Relaxed structures from a DFT study of these cases:
- Si vacancy in YSi (Cmcm)
- Y on Si's site in YSi (Cmcm)
- interstitial Si in YSi (Cmcm)
- interstitial Y in YSi (Cmcm)
- Si on Y's site in YSi (Cmcm)
- Y vacancy in YSi (Cmcm)

They can include metastable forms and reference structures, such as a clean host or a free molecule. Learned potentials proposed many of the starting structures, and made any amorphous part.

A periodic cell (Si49Y47), relaxed in r2SCAN:
96
Lattice="-8.57 -10.5623 0 8.57 -10.5623 0 -8.57 0 11.5222" pbc="T T T"
Y -2.122 -3.956 0.848
Y -4.274 -9.058 0.941
Y -0.05 -9.012 0.891
Si -4.311 -6.052 0.944
Y -0.007 -19.651 0.958
Si -4.266 -16.649 0.968
Si -0.018 -16.644 0.969
Y -2.146 -14.372 0.978
Y 2.106 -14.351 0.959
Si -2.152 -11.374 0.976
Si 6.426 -11.395 0.954
Si -6.426 -11.348 0.96
Si 2.126 -11.346 0.953
Y 4.287 -9.091 0.955
Si 0.133 -6.037 1.019
Y 2.194 -3.785 0.986
Si -2.145 -20.353 2.871
Y -2.143 -17.338 2.899
Si -4.271 -15.052 2.901
Si -0.006 -15.046 2.887
Y 4.279 -12.053 2.866
Y -8.567 -12.042 2.879
Y -4.286 -12.038 2.888
Y -0.007 -12.031 2.88
Si -6.42 -9.758 2.875
Si 2.126 -9.759 2.864
Si -2.145 -9.738 2.853
Y -6.433 -6.763 2.871
Y -2.136 -6.754 2.868
Y 2.167 -6.773 2.889
Si -4.293 -4.486 2.854
Si 0.009 -4.453 2.897
Y -4.284 -19.644 4.796
Si -4.28 -16.641 4.824
Si 0.003 -16.63 4.806
Y -6.421 -14.352 4.81
Y -2.144 -14.353 4.807
Si -10.714 -11.372 4.79
Si -2.144 -11.372 4.81
Si -6.432 -11.349 4.808
Si 2.138 -11.35 4.791
Y -8.575 -9.076 4.796
Y -4.284 -9.082 4.803
Y -0.005 -9.076 4.803
Si -4.28 -6.079 4.775
Si 0.003 -6.068 4.793
Y -6.421 -3.79 4.789
Y -2.144 -3.791 4.792
Y -6.433 -17.325 6.729
Y -2.136 -17.317 6.731
Si -8.576 -15.046 6.712
Si -4.293 -15.048 6.745
Y -4.292 -12.053 6.733
Y -8.578 -12.03 6.72
Y 0.003 -12.042 6.721
Si -6.444 -9.759 6.735
Si -2.145 -9.79 6.728
Si 2.15 -9.758 6.724
Si -10.715 -9.737 6.746
Y -6.403 -6.773 6.71
Y -2.143 -6.775 6.7
Si -8.561 -4.453 6.702
Si -4.271 -4.49 6.698
Y -4.286 -1.475 6.711
Si -8.588 -16.644 8.63
Y -10.716 -14.372 8.621
Y -6.464 -14.351 8.641
Si -10.722 -11.374 8.623
Si -2.143 -11.395 8.645
Si -6.444 -11.346 8.646
Y -4.283 -9.091 8.644
Y -0.007 -9.089 8.641
Si -4.266 -6.086 8.63
Si -8.437 -6.037 8.579
Y -6.376 -3.785 8.613
Si -6.426 -0.785 8.639
Si -4.311 -16.614 8.655
Y -12.844 -9.057 8.659
Y -8.62 -9.012 8.708
Y -2.122 -14.518 8.751
Y -10.712 -17.345 10.561
Y -6.482 -17.32 10.561
Si -8.599 -15.053 10.561
Si -4.365 -15.065 10.561
Y -12.866 -12.063 10.561
Y -4.293 -12.075 10.561
Y -8.589 -12.045 10.561
Si -10.746 -9.9 10.561
Si -14.994 -9.761 10.561
Si -6.441 -9.763 10.561
Si -2.146 -9.798 10.561
Y -6.395 -6.75 10.56
Si -9.862 -6.556 10.561
Si -4.261 -4.491 10.561
Si -8.425 -4.429 10.56
Y -8.569 -1.497 10.561

A periodic cell (Si49Y47), relaxed in r2SCAN:
96
Lattice="-8.57 -10.5623 0 8.57 -10.5623 0 -8.57 0 11.5222" pbc="T T T"
Y 0.003 -19.636 0.944
Y 2.119 -14.34 0.947
Si 6.428 -11.362 0.947
Si -6.413 -11.34 0.948
Si 2.129 -11.34 0.948
Y 4.283 -9.073 0.944
Y -4.211 -9.041 0.895
Y -0.073 -9.041 0.895
Si -4.266 -5.997 0.94
Si -0.017 -5.997 0.941
Y -2.141 -3.827 0.921
Y 2.168 -3.778 0.947
Si -4.286 -16.642 0.955
Si 0.003 -16.642 0.955
Y -2.142 -14.384 0.961
Si -2.142 -11.432 0.995
Y -6.41 -6.752 2.844
Y -2.142 -6.754 2.818
Y 2.126 -6.752 2.844
Si -2.142 -20.322 2.864
Y -2.142 -17.321 2.878
Si -4.283 -15.038 2.881
Si 0 -15.038 2.881
Y -8.559 -12.031 2.864
Y -4.29 -12.04 2.888
Y 0.006 -12.04 2.888
Y 4.275 -12.032 2.864
Si -2.142 -9.784 2.875
Si -6.408 -9.742 2.855
Si 2.124 -9.742 2.855
Si -4.3 -4.463 2.865
Si 0.017 -4.463 2.866
Y -4.284 -19.624 4.783
Si -4.284 -16.631 4.804
Si 0 -16.631 4.804
Y -2.142 -14.351 4.802
Y -6.427 -14.341 4.791
Si -10.712 -11.356 4.778
Si -2.142 -11.356 4.804
Si -6.427 -11.327 4.791
Si 2.143 -11.327 4.791
Y -8.569 -9.062 4.783
Y -4.285 -9.062 4.799
Y 0.001 -9.062 4.799
Si -4.283 -6.069 4.778
Si 0 -6.069 4.778
Y -6.426 -3.778 4.791
Y -2.142 -3.788 4.781
Y -6.409 -17.314 6.739
Si -8.57 -15.038 6.701
Si -4.301 -15.025 6.716
Y -8.564 -12.04 6.694
Y -4.295 -12.031 6.718
Y 0.012 -12.031 6.717
Si -10.712 -9.784 6.708
Si -2.142 -9.759 6.718
Si -6.446 -9.742 6.727
Si 2.162 -9.742 6.727
Y -6.444 -6.752 6.738
Y -2.142 -6.759 6.705
Si -8.552 -4.463 6.716
Si -4.283 -4.476 6.701
Y -4.29 -1.478 6.694
Y -2.142 -17.317 6.763
Si -8.567 -16.642 8.627
Si -4.266 -16.56 8.641
Y -10.712 -14.384 8.621
Y -6.451 -14.34 8.634
Si -10.712 -11.432 8.586
Si -2.142 -11.362 8.635
Si -6.441 -11.34 8.634
Y -4.287 -9.073 8.638
Y 0.003 -9.073 8.638
Si -4.286 -6.079 8.627
Si -8.587 -5.997 8.64
Y -6.402 -3.778 8.634
Si -6.413 -0.778 8.634
Y -2.141 -14.39 8.66
Y -12.781 -9.041 8.687
Y -8.643 -9.041 8.687
Y -10.712 -17.334 10.551
Y -6.439 -17.317 10.552
Si -8.581 -15.063 10.552
Si -4.306 -15.026 10.551
Y -12.864 -12.081 10.552
Y -8.56 -12.081 10.552
Y -4.297 -12.044 10.551
Si -10.712 -10.034 10.552
Si -2.142 -9.773 10.552
Si -14.971 -9.75 10.552
Si -6.453 -9.749 10.552
Si -10.713 -7.711 10.553
Y -6.414 -6.755 10.552
Si -8.547 -4.465 10.551
Si -4.273 -4.501 10.552
Y -8.557 -1.482 10.551

A periodic cell (Si47Y49), relaxed in r2SCAN:
96
Lattice="-8.57 -10.5623 0 8.57 -10.5623 0 -8.57 0 11.5222" pbc="T T T"
Si 6.428 -11.347 0.942
Y 0.005 -19.642 0.958
Si -4.28 -16.644 0.96
Si -0.004 -16.644 0.96
Y -2.142 -14.38 0.972
Y 2.116 -14.344 0.965
Si -6.432 -11.356 0.971
Si -2.142 -11.431 1.049
Si 2.147 -11.356 0.971
Y 4.281 -9.079 0.958
Si -4.308 -6.033 0.971
Si 0.024 -6.033 0.971
Y -2.142 -3.771 0.968
Y 2.169 -3.782 0.965
Y -4.397 -9.048 1.085
Y 0.113 -9.048 1.084
Y -2.142 -6.792 2.802
Si -2.142 -20.334 2.869
Y -2.142 -17.34 2.883
Si -4.277 -15.067 2.897
Si -0.008 -15.067 2.897
Y -4.285 -12.07 2.921
Y 0 -12.07 2.921
Y -8.573 -12.047 2.874
Y 4.289 -12.047 2.874
Si -6.459 -9.776 2.912
Si -2.142 -9.8 2.864
Si 2.174 -9.776 2.912
Y -6.44 -6.766 2.88
Y 2.156 -6.766 2.88
Si -4.298 -4.477 2.875
Si 0.014 -4.477 2.875
Y -4.271 -19.651 4.811
Si -4.277 -16.654 4.819
Si -0.008 -16.653 4.819
Y -6.427 -14.37 4.8
Y -2.142 -14.384 4.841
Si -10.712 -11.372 4.751
Si -6.427 -11.387 4.8
Si -2.142 -11.373 4.849
Si 2.143 -11.387 4.8
Y -8.584 -9.088 4.811
Y -4.27 -9.088 4.789
Y -0.014 -9.088 4.789
Si -4.277 -6.091 4.78
Si -0.008 -6.091 4.78
Y -6.427 -3.808 4.8
Y -2.142 -3.821 4.758
Y -6.44 -17.328 6.719
Si -8.577 -15.067 6.702
Si -4.298 -15.04 6.725
Y -8.569 -12.07 6.678
Y -4.281 -12.048 6.725
Y -0.004 -12.048 6.725
Si -10.712 -9.8 6.736
Si -6.395 -9.776 6.687
Si -2.142 -9.771 6.731
Si 2.111 -9.776 6.687
Y -6.414 -6.766 6.719
Y -2.142 -6.777 6.717
Si -8.557 -4.477 6.725
Si -4.277 -4.505 6.702
Y -4.285 -1.508 6.678
Y -2.142 -17.355 6.798
Si -10.712 -11.434 8.549
Y -12.968 -9.048 8.514
Y -8.456 -9.048 8.514
Si -8.574 -16.644 8.64
Si -4.308 -16.595 8.628
Y -10.712 -14.381 8.627
Y -6.454 -14.344 8.635
Y -2.142 -14.333 8.632
Si -6.422 -11.356 8.628
Y -4.289 -9.079 8.641
Y 0.005 -9.079 8.641
Si -4.28 -6.082 8.64
Si -8.546 -6.033 8.628
Y -6.401 -3.782 8.635
Si -6.432 -0.794 8.628
Si -2.142 -11.347 8.657
Y -10.712 -17.334 10.561
Y -6.422 -17.326 10.561
Si -8.581 -15.046 10.561
Si -4.321 -15.009 10.561
Y -12.871 -12.05 10.56
Y -8.554 -12.05 10.56
Y -4.293 -12.04 10.561
Si -14.98 -9.769 10.561
Si -6.444 -9.77 10.561
Si -2.142 -9.77 10.561
Y -10.712 -9.518 10.558
Y -6.432 -6.763 10.561
Y -10.712 -6.511 10.561
Si -4.273 -4.484 10.561
Si -8.534 -4.447 10.561
Y -8.561 -1.477 10.561

A periodic cell (Si48Y49), relaxed in r2SCAN:
97
Lattice="-8.57 -10.5623 0 8.57 -10.5623 0 -8.57 0 11.5222" pbc="T T T"
Si -4.291 -16.629 0.949
Si 6.437 -11.353 0.929
Y 4.272 -9.081 0.948
Y 0.008 -19.635 0.961
Si -0.032 -16.641 0.978
Y -2.154 -14.368 0.976
Y 2.115 -14.349 0.979
Si 2.147 -11.362 0.969
Si -6.393 -11.322 0.988
Si -4.34 -6.04 1.018
Si 0.005 -6.037 0.972
Y -2.155 -3.781 0.963
Y 2.172 -3.765 0.955
Si -2.12 -11.4 1.091
Y 0.131 -9.055 1.145
Y -4.315 -9.085 1.47
Si -2.135 -20.34 2.844
Y -2.136 -6.772 2.841
Y -2.152 -17.343 2.876
Si -4.282 -15.068 2.888
Si -0.014 -15.07 2.899
Y -8.565 -12.06 2.855
Y 0.012 -12.093 2.933
Y 4.293 -12.05 2.856
Si 2.177 -9.788 2.919
Y -6.458 -6.757 2.909
Y 2.147 -6.764 2.871
Si -4.299 -4.465 2.893
Si 0.011 -4.479 2.869
Y -4.271 -12.095 2.966
Si -6.506 -9.821 2.973
Si -2.064 -9.844 2.97
Si -10.695 -11.403 4.704
Y -4.262 -19.67 4.754
Si -4.284 -16.666 4.81
Si -0.011 -16.648 4.82
Y -6.429 -14.376 4.794
Y -2.141 -14.385 4.833
Si -6.43 -11.419 4.827
Si 2.14 -11.419 4.773
Y -8.578 -9.089 4.788
Y -4.262 -9.108 4.846
Y -0.007 -9.089 4.812
Si -4.284 -6.104 4.79
Si -0.011 -6.085 4.78
Y -6.429 -3.814 4.806
Y -2.141 -3.823 4.767
Si -2.125 -11.403 4.896
Si -10.634 -9.844 6.63
Si 2.064 -9.821 6.627
Y -4.27 -1.533 6.634
Y -6.458 -17.319 6.691
Si -8.584 -15.07 6.701
Si -4.299 -15.027 6.707
Y -8.558 -12.092 6.667
Y 0.005 -12.06 6.745
Y -4.277 -12.05 6.744
Si -6.393 -9.788 6.681
Y -6.423 -6.764 6.73
Y -2.153 -6.78 6.724
Si -8.559 -4.479 6.731
Si -4.282 -4.505 6.713
Y -2.136 -17.334 6.76
Si -2.135 -9.777 6.756
Y -12.884 -9.084 8.13
Si -10.69 -11.4 8.509
Y -8.439 -9.055 8.456
Si -8.602 -16.641 8.622
Si -4.34 -16.602 8.582
Y -10.724 -14.368 8.624
Y -6.455 -14.349 8.621
Y -2.155 -14.343 8.637
Si -6.423 -11.362 8.631
Y 0.008 -9.073 8.639
Si -8.565 -6.037 8.628
Y -6.398 -3.764 8.646
Si -6.393 -0.76 8.613
Si -2.133 -11.353 8.671
Y -4.298 -9.081 8.652
Si -4.291 -6.067 8.652
Y -10.722 -17.325 10.561
Y -6.516 -17.245 10.561
Si -8.604 -15.042 10.561
Si -4.34 -15.021 10.561
Y -8.532 -12.095 10.561
Y -4.297 -12.047 10.561
Y -12.829 -11.908 10.561
Si -6.479 -9.772 10.561
Si -2.132 -9.771 10.561
Si -14.932 -9.648 10.561
Y -10.537 -9.548 10.562
Si -12.919 -8.331 10.561
Y -6.456 -6.77 10.561
Y -10.758 -6.522 10.561
Si -8.542 -4.444 10.561
Si -4.278 -4.448 10.561
Y -8.535 -1.47 10.561
